Relaxed surfaces of MnRh2Fe4Co (P4/nmm)

Miller indices refer to the conventional cell with roughly a = 4.1 Å, c = 11.8 Å. A slab's termination, or an adsorbate's site, needn't be the most stable one. Unless it was free, the lattice is the bulk crystal's, which may come from another functional.

A (100) slab (6 Co, 24 Fe, 6 Mn and 12 Rh atoms, net moment 116.2 μB), relaxed in r2SCAN:
48
Lattice="4.1486 0 0 0 11.7819 0 0 0 24.7116" pbc="T T F"
Mn 0 0.011 7.009
Rh 2.074 1.715 7.142
Rh 2.074 10.067 7.149
Fe 0 3.194 7.223
Fe 2.074 7.225 7.177
Fe 0 8.621 7.236
Fe 0 5.863 7.332
Co 2.074 4.541 7.392
Mn 2.074 0.006 9.137
Rh 0 1.601 9.202
Fe 2.074 8.683 9.245
Rh 0 10.181 9.199
Fe 2.074 3.075 9.263
Fe 0 4.488 9.311
Fe 2.074 5.895 9.331
Co 0 7.297 9.289
Mn 0 0.003 11.297
Rh 2.074 1.588 11.309
Fe 0 3.076 11.333
Co 2.074 4.477 11.345
Fe 2.074 7.302 11.338
Fe 0 8.71 11.323
Rh 2.074 10.19 11.293
Fe 0 5.895 11.356
Rh 0 1.592 13.419
Fe 2.074 3.071 13.389
Fe 0 4.48 13.374
Fe 2.074 5.886 13.356
Co 0 7.304 13.367
Fe 2.074 8.706 13.379
Rh 0 10.194 13.402
Mn 2.074 11.779 13.414
Co 2.074 4.485 15.423
Fe 0 5.887 15.381
Fe 2.074 7.294 15.401
Fe 0 8.707 15.448
Rh 2.074 1.601 15.513
Fe 0 3.098 15.467
Rh 2.074 10.181 15.51
Mn 0 11.776 15.574
Co 0 7.241 17.319
Fe 2.074 5.919 17.38
Fe 2.074 3.161 17.475
Fe 0 4.557 17.534
Fe 2.074 8.588 17.489
Rh 0 1.715 17.562
Rh 0 10.067 17.569
Mn 2.074 11.771 17.702

A (001) slab (2 Co, 8 Fe, 2 Mn and 4 Rh atoms, net moment 39.6 μB), relaxed in r2SCAN with the first 8 atoms held:
16
Lattice="4.1486 0 0 0 4.1486 0 0 0 24.4919" pbc="T T F"
Co 0 2.074 10.049
Fe 2.074 0 10.051
Fe 0 0 11.431
Fe 2.074 2.074 11.431
Co 2.074 0 12.813
Fe 0 2.074 12.811
Fe 0 0 14.214
Fe 2.074 2.074 14.214
Rh 2.074 0 7.245
Rh 0 2.074 7.236
Fe 0 0 8.632
Fe 2.074 2.074 8.632
Rh 2.074 0 15.727
Rh 0 2.074 15.728
Mn 0 0 17.318
Mn 2.074 2.074 17.318

A (114) slab (10 Co, 40 Fe, 10 Mn and 20 Rh atoms, net moment 193.7 μB), relaxed in r2SCAN:
80
Lattice="5.8671 0 0 0 16.6283 0 0 0 22.8836" pbc="T T F"
Mn 2.938 8.374 7.095
Mn 5.863 8.374 7.095
Fe 0.012 3.97 7.202
Fe 2.921 3.97 7.202
Rh 1.467 6.094 7.186
Rh 4.4 6.088 7.185
Fe 4.4 1.926 7.255
Rh 1.467 10.632 7.364
Rh 4.4 10.641 7.36
Fe 0.008 12.693 7.437
Fe 2.926 12.693 7.437
Fe 4.4 14.65 7.388
Co 1.467 1.956 7.461
Fe 0.062 16.592 7.488
Fe 2.872 16.592 7.488
Co 1.467 14.62 7.583
Rh 1.467 4.073 9.272
Rh 4.4 4.055 9.252
Mn 2.934 6.275 9.257
Mn 5.866 6.275 9.257
Rh 1.467 8.473 9.314
Rh 4.4 8.47 9.31
Fe 2.943 1.975 9.36
Fe 5.857 1.975 9.36
Fe 2.94 10.565 9.388
Fe 5.861 10.565 9.388
Fe 1.467 12.581 9.437
Co 4.4 12.591 9.424
Co 4.4 16.591 9.439
Fe 2.949 14.585 9.48
Fe 5.851 14.585 9.48
Fe 1.467 16.585 9.471
Rh 1.467 2.019 11.447
Rh 4.4 2.017 11.45
Mn 2.935 4.208 11.442
Mn 5.866 4.208 11.442
Rh 1.467 6.397 11.437
Rh 4.4 6.399 11.434
Fe 2.936 8.491 11.403
Fe 5.865 8.491 11.403
Co 1.467 10.507 11.404
Fe 4.4 10.509 11.406
Fe 2.935 12.522 11.442
Fe 5.865 12.522 11.442
Co 1.467 14.537 11.48
Fe 4.4 14.535 11.478
Fe 2.936 16.553 11.481
Fe 5.865 16.553 11.481
Fe 1.467 8.459 13.412
Co 4.4 8.453 13.444
Fe 2.949 10.459 13.403
Fe 5.851 10.459 13.403
Fe 1.467 12.462 13.447
Fe 2.943 6.44 13.524
Fe 5.857 6.44 13.524
Co 4.4 12.453 13.46
Fe 2.94 14.479 13.496
Fe 5.861 14.479 13.496
Mn 2.934 2.14 13.627
Mn 5.866 2.14 13.627
Rh 1.467 4.342 13.612
Rh 4.4 4.36 13.632
Rh 1.467 16.571 13.57
Rh 4.4 16.574 13.573
Co 1.467 10.424 15.301
Co 1.467 6.459 15.423
Fe 0.062 8.452 15.395
Fe 2.872 8.452 15.395
Fe 0.008 12.351 15.447
Fe 2.926 12.351 15.447
Fe 4.4 10.394 15.495
Rh 1.467 14.412 15.519
Rh 4.4 14.403 15.524
Fe 4.4 6.49 15.628
Rh 1.467 2.322 15.697
Rh 4.4 2.328 15.698
Fe 0.012 4.446 15.682
Fe 2.921 4.446 15.682
Mn 2.938 0.041 15.789
Mn 5.863 0.041 15.789

A (113) slab (10 Co, 40 Fe, 10 Mn and 20 Rh atoms, net moment 194.1 μB), relaxed in r2SCAN with the first 28 atoms held:
80
Lattice="5.8671 0 0 2.9335 14.7059 0 0 0 25.7434" pbc="T T F"
Rh 1.467 5.5 10.895
Rh 4.4 5.497 10.893
Fe 2.934 3.438 11.186
Fe 5.867 3.438 11.186
Fe 1.467 1.437 11.521
Co 4.4 1.438 11.523
Fe 2.934 14.159 11.87
Fe 5.867 14.159 11.87
Fe 4.4 12.175 12.22
Co 7.334 12.174 12.218
Fe 2.934 10.174 12.555
Fe 5.867 10.174 12.555
Rh 4.4 8.112 12.846
Rh 7.334 8.115 12.848
Mn 2.934 5.928 13.046
Mn 5.867 5.928 13.046
Rh 1.467 3.742 13.243
Rh 4.4 3.745 13.245
Fe 2.934 1.683 13.536
Fe 5.867 1.683 13.536
Co 4.4 14.389 13.873
Fe 7.334 14.387 13.872
Fe 2.934 12.403 14.221
Fe 5.867 12.403 14.221
Co 4.4 10.418 14.569
Fe 7.334 10.42 14.57
Fe 2.934 8.418 14.906
Fe 5.867 8.418 14.906
Fe 2.946 2.797 7.348
Fe 5.854 2.797 7.348
Fe 1.467 0.9 7.534
Co 4.4 0.916 7.684
Fe 2.918 13.683 7.886
Fe 5.883 13.683 7.886
Rh 4.4 11.676 8.172
Rh 7.334 11.669 8.179
Mn 2.938 9.452 8.265
Mn 5.863 9.452 8.265
Rh 4.4 7.245 8.623
Rh 1.467 7.252 8.626
Fe 2.93 5.165 8.82
Fe 5.87 5.165 8.82
Co 1.467 3.174 9.2
Fe 4.4 3.182 9.195
Fe 2.928 1.17 9.579
Fe 5.873 1.17 9.579
Co 4.4 13.912 9.862
Fe 7.334 13.903 9.875
Fe 2.939 11.92 10.199
Fe 5.861 11.92 10.199
Rh 4.4 9.861 10.464
Rh 7.334 9.862 10.464
Mn 2.934 7.691 10.678
Mn 5.866 7.691 10.678
Rh 1.467 6.353 15.208
Rh 4.4 6.381 15.232
Mn 2.936 4.164 15.421
Mn 5.865 4.164 15.421
Rh 1.467 1.988 15.634
Rh 4.4 1.989 15.632
Fe 2.931 14.635 15.895
Fe 5.869 14.635 15.895
Fe 4.4 12.648 16.206
Co 7.334 12.631 16.211
Fe 2.932 10.658 16.507
Fe 5.869 10.658 16.507
Co 7.334 8.692 16.833
Fe 4.4 8.716 17.031
Fe 2.917 6.682 17.266
Fe 5.883 6.682 17.266
Rh 1.467 4.595 17.482
Rh 4.4 4.599 17.484
Mn 2.934 2.372 17.825
Mn 5.866 2.372 17.825
Rh 1.467 0.105 17.921
Rh 4.4 0.138 17.915
Fe 2.899 12.785 18.196
Fe 5.902 12.785 18.196
Fe 7.334 10.689 18.427
Co 4.4 10.934 18.359

A (112) slab (8 Co, 32 Fe, 8 Mn and 16 Rh atoms, net moment 157.1 μB), relaxed in r2SCAN:
64
Lattice="5.8671 0 0 0 13.1619 0 0 0 24.6989" pbc="T T F"
Fe 0.002 1.606 7.326
Fe 2.932 1.606 7.326
Rh 1.467 12.81 7.791
Rh 4.4 12.812 7.803
Fe 1.467 5.998 7.89
Co 4.4 5.852 8.018
Mn 2.938 10.551 8.233
Mn 5.863 10.551 8.233
Fe -0.001 4.031 8.573
Fe 2.934 4.031 8.573
Rh 1.467 8.381 8.974
Rh 4.4 8.396 8.968
Fe 1.467 2.11 9.142
Co 4.4 2.126 9.161
Fe 2.935 0.165 9.761
Fe 5.866 0.165 9.761
Fe 2.939 6.464 9.785
Fe 5.861 6.464 9.785
Rh 1.467 11.309 10.307
Rh 4.4 11.314 10.311
Co 1.467 4.576 10.472
Fe 4.4 4.558 10.486
Mn 2.938 9.211 10.925
Mn 5.862 9.211 10.925
Fe 0.001 2.666 11.107
Fe 2.932 2.666 11.107
Co 1.467 0.749 11.675
Fe 4.4 0.756 11.684
Rh 1.467 7.167 11.733
Rh 4.4 7.166 11.742
Fe 2.934 11.988 12.3
Fe 5.866 11.988 12.3
Fe 0.001 5.182 12.399
Fe 2.933 5.182 12.399
Fe 1.467 3.252 13.014
Co 4.4 3.26 13.024
Rh 1.467 10.004 12.957
Rh 4.4 10.004 12.966
Fe 2.935 1.342 13.592
Fe 5.866 1.342 13.592
Mn 0.005 7.959 13.774
Mn 2.929 7.959 13.774
Fe 1.467 12.613 14.212
Co 4.4 12.595 14.227
Rh 1.467 5.856 14.388
Rh 4.4 5.862 14.392
Fe 0.001 3.844 14.938
Fe 2.932 3.844 14.938
Fe 0.006 10.706 14.914
Fe 2.928 10.706 14.914
Co 1.467 1.882 15.538
Fe 4.4 1.898 15.557
Rh 1.467 8.774 15.731
Rh 4.4 8.789 15.725
Fe 0.001 13.139 16.126
Fe 2.933 13.139 16.126
Mn 0.004 6.619 16.466
Mn 2.929 6.619 16.466
Co 1.467 11.318 16.681
Fe 4.4 11.172 16.808
Rh 1.467 4.358 16.896
Rh 4.4 4.36 16.908
Fe 2.935 2.402 17.373
Fe 5.866 2.402 17.373

A (201) slab (10 Co, 40 Fe, 10 Mn and 20 Rh atoms, net moment 195.1 μB), relaxed in r2SCAN:
80
Lattice="4.1486 0 0 0 23.9261 0 0 0 26.0322" pbc="T T F"
Rh 2.074 1.92 7.199
Fe 0 3.275 7.531
Co 2.074 4.556 7.935
Fe 0 5.846 8.12
Fe 2.074 7.206 8.218
Fe 0 8.551 8.533
Rh 2.074 9.973 8.695
Mn 0 11.659 8.826
Mn 2.074 23.588 8.764
Rh 0 1.293 9.111
Rh 2.074 13.277 9.24
Fe 2.074 2.733 9.488
Fe 0 14.712 9.531
Fe 0 4.109 9.805
Co 2.074 16.02 9.905
Fe 2.074 5.495 10.083
Fe 0 17.345 10.059
Fe 2.074 18.745 10.137
Co 0 6.878 10.31
Fe 0 20.111 10.414
Fe 2.074 8.249 10.529
Rh 2.074 21.529 10.607
Rh 0 9.722 10.749
Mn 0 23.123 10.736
Mn 2.074 11.287 10.961
Rh 2.074 0.818 11.142
Rh 0 12.831 11.263
Fe 0 2.289 11.465
Fe 2.074 14.272 11.536
Co 2.074 3.695 11.764
Fe 0 15.649 11.792
Fe 2.074 17.041 12.014
Fe 0 5.1 12.051
Co 0 18.424 12.224
Fe 2.074 6.502 12.307
Fe 2.074 19.783 12.447
Fe 0 7.901 12.57
Rh 0 21.252 12.677
Rh 2.074 9.37 12.83
Mn 2.074 22.807 12.914
Mn 0 10.925 13.118
Rh 0 0.436 13.202
Rh 2.074 12.479 13.355
Fe 2.074 1.904 13.462
Fe 0 13.949 13.585
Fe 0 3.303 13.725
Co 2.074 15.307 13.808
Fe 2.074 4.705 13.981
Fe 0 16.69 14.019
Fe 2.074 18.082 14.24
Co 0 6.11 14.268
Fe 0 19.459 14.497
Fe 2.074 7.516 14.568
Rh 2.074 20.901 14.77
Rh 0 8.987 14.89
Mn 0 22.444 15.071
Rh 2.074 0.083 15.283
Mn 2.074 10.608 15.296
Rh 0 12.202 15.425
Fe 0 1.556 15.503
Fe 2.074 13.621 15.619
Co 2.074 2.927 15.723
Fe 0 4.311 15.949
Fe 0 14.986 15.895
Fe 2.074 16.386 15.973
Co 0 17.711 16.127
Fe 2.074 5.696 16.228
Fe 0 7.073 16.544
Fe 2.074 19.019 16.502
Rh 0 20.454 16.792
Rh 2.074 8.512 16.921
Mn 2.074 22.072 17.206
Mn 0 10.143 17.269
Rh 0 23.758 17.337
Fe 2.074 1.254 17.499
Fe 0 2.6 17.814
Fe 2.074 3.959 17.912
Co 0 5.249 18.097
Fe 2.074 6.53 18.501
Rh 0 7.885 18.833
